Relaxed structures: TiAl(101) on YF3(001) (β-YF3 structure)

The metal film is strained to fit the substrate, and the learned potential PET-MAD placed it. DFT then relaxed the substrate's upper half and the film's two nearest planes, with the rest of the film rigid.

The substrate's slab alone (72 F and 24 Y atoms), relaxed in r2SCAN+rVV10:
96
Lattice="6.3644 6.8384 0 -12.7287 6.8384 0 0 0 28.5874" pbc="T T F"
F -3.843 3.184 5.501
F 2.521 3.185 5.501
F -10.207 7.071 5.5
F -3.842 7.071 5.5
F 2.522 7.071 5.5
F -3.843 10.023 5.501
F -6.093 5.128 6.167
F 0.271 5.128 6.167
F -6.093 11.967 6.167
Y -2.383 1.709 6.3
Y -8.748 8.547 6.3
Y -2.383 8.547 6.3
Y -3.988 5.128 6.665
Y 2.377 5.128 6.665
Y -3.988 11.966 6.665
F -0.283 1.709 6.825
F -6.647 8.548 6.825
F -0.283 8.548 6.825
F -2.026 3.858 6.897
F -8.39 6.398 6.897
F -2.026 6.398 6.897
F 4.338 6.398 6.897
F -8.39 10.697 6.897
F -2.026 10.697 6.897
F -5.208 3.779 8.04
F 1.156 3.779 8.04
F -11.573 6.478 8.039
F -5.208 6.478 8.039
F 1.156 6.478 8.039
F -5.208 10.618 8.04
Y -7.102 5.129 8.245
Y -0.738 5.129 8.245
F -9.711 8.548 8.199
F -3.347 8.548 8.199
F 3.018 8.548 8.199
Y -7.102 11.967 8.245
Y 0.832 1.71 8.853
Y -5.532 8.548 8.853
Y 0.832 8.548 8.853
F -9.408 5.129 8.955
F -3.043 5.129 8.955
F 3.321 5.129 8.955
F -1.056 2.987 9.094
F -7.421 7.271 9.094
F -1.056 7.271 9.094
F 5.308 7.271 9.094
F -7.421 9.825 9.094
F -1.056 9.825 9.094
F -4.219 2.99 10.251
F 2.146 2.99 10.251
F -10.583 7.268 10.251
F -4.218 7.268 10.251
F 2.146 7.268 10.251
F -4.219 9.828 10.251
F -6.126 5.129 10.382
F 0.238 5.129 10.382
F -6.126 11.967 10.382
Y -2.376 1.71 10.508
Y -8.741 8.548 10.508
Y -2.376 8.548 10.508
F -0.163 1.709 11.141
Y -3.9 5.129 11.101
Y 2.464 5.129 11.101
F -6.528 8.548 11.141
F -0.163 8.548 11.141
Y -3.9 11.967 11.101
F -1.998 3.786 11.297
F -8.363 6.471 11.297
F -1.998 6.471 11.297
F 4.366 6.471 11.297
F -8.363 10.625 11.297
F -1.998 10.625 11.297
F -5.187 3.856 12.462
F 1.178 3.856 12.462
F -11.551 6.401 12.461
F -5.187 6.401 12.461
F 1.178 6.401 12.461
F -9.824 8.548 12.525
F -3.46 8.548 12.525
F 2.905 8.548 12.525
F -5.187 10.694 12.462
Y -7.147 5.128 12.679
Y -0.783 5.128 12.679
Y -7.147 11.967 12.679
Y 0.797 1.709 13.042
Y -5.567 8.548 13.042
Y 0.797 8.548 13.042
F -9.25 5.129 13.181
F -2.886 5.129 13.181
F 3.479 5.129 13.181
F -0.657 3.185 13.842
F -7.021 7.071 13.842
F -0.656 7.071 13.842
F 5.708 7.071 13.842
F -7.021 10.024 13.842
F -0.657 10.024 13.842

The strained film alone (40 Al and 40 Ti atoms), relaxed in r2SCAN+rVV10:
80
Lattice="6.3644 6.8384 0 -12.7287 6.8384 0 0 0 28.5874" pbc="T T F"
Al -1.825 2.62 15.805
Al 0.721 3.303 15.805
Al 3.266 3.987 15.805
Al -8.19 6.039 15.805
Al -5.644 6.723 15.805
Al -3.098 7.407 15.805
Al -0.552 8.09 15.805
Al 1.993 8.774 15.805
Al -6.917 11.509 15.805
Al -4.371 12.193 15.805
Ti 0.086 0.556 15.978
Ti -6.278 3.976 15.978
Ti -3.733 4.659 15.978
Ti -1.187 5.343 15.978
Ti 1.359 6.027 15.978
Ti 3.905 6.711 15.978
Ti -10.097 8.079 15.978
Ti -7.551 8.762 15.978
Ti -5.005 9.446 15.978
Ti -2.46 10.13 15.978
Ti -0.316 2.086 18.273
Ti 2.23 2.77 18.273
Al -4.77 3.449 18.252
Al -2.224 4.133 18.252
Al 0.321 4.817 18.252
Ti -6.68 5.506 18.273
Al 2.867 5.5 18.252
Ti -4.134 6.189 18.273
Al 5.413 6.184 18.252
Al -11.134 6.868 18.252
Ti -1.589 6.873 18.273
Al -8.589 7.552 18.252
Ti 0.957 7.557 18.273
Al -6.043 8.236 18.252
Ti 3.503 8.241 18.273
Al -3.497 8.92 18.252
Al -0.952 9.604 18.252
Ti -7.953 10.292 18.273
Ti -5.407 10.976 18.273
Ti -2.861 11.66 18.273
Al -1.365 0.904 20.6
Al 1.181 1.588 20.6
Ti -3.274 2.956 20.6
Ti -0.728 3.639 20.6
Al -7.729 4.323 20.6
Ti 1.818 4.323 20.6
Al -5.183 5.007 20.6
Ti 4.363 5.007 20.6
Al -2.638 5.691 20.6
Ti -9.638 6.375 20.6
Al -0.092 6.375 20.6
Ti -7.093 7.059 20.6
Al 2.454 7.059 20.6
Ti -4.547 7.742 20.6
Ti -2.001 8.426 20.6
Al -9.002 9.11 20.6
Ti 0.545 9.11 20.6
Al -6.456 9.794 20.6
Al -3.91 10.478 20.6
Ti -5.82 12.529 20.6
Ti 0.133 0.402 22.907
Al -1.777 2.453 22.907
Al 0.769 3.137 22.907
Ti -6.232 3.821 22.907
Al 3.315 3.821 22.907
Ti -3.686 4.505 22.907
Ti -1.14 5.189 22.907
Al -8.141 5.872 22.907
Ti 1.406 5.872 22.907
Al -5.595 6.556 22.907
Ti 3.951 6.556 22.907
Al -3.049 7.24 22.907
Ti -10.05 7.924 22.907
Al -0.504 7.924 22.907
Ti -7.505 8.608 22.907
Al 2.042 8.608 22.907
Ti -4.959 9.292 22.907
Ti -2.413 9.975 22.907
Al -6.868 11.343 22.907
Al -4.322 12.027 22.907
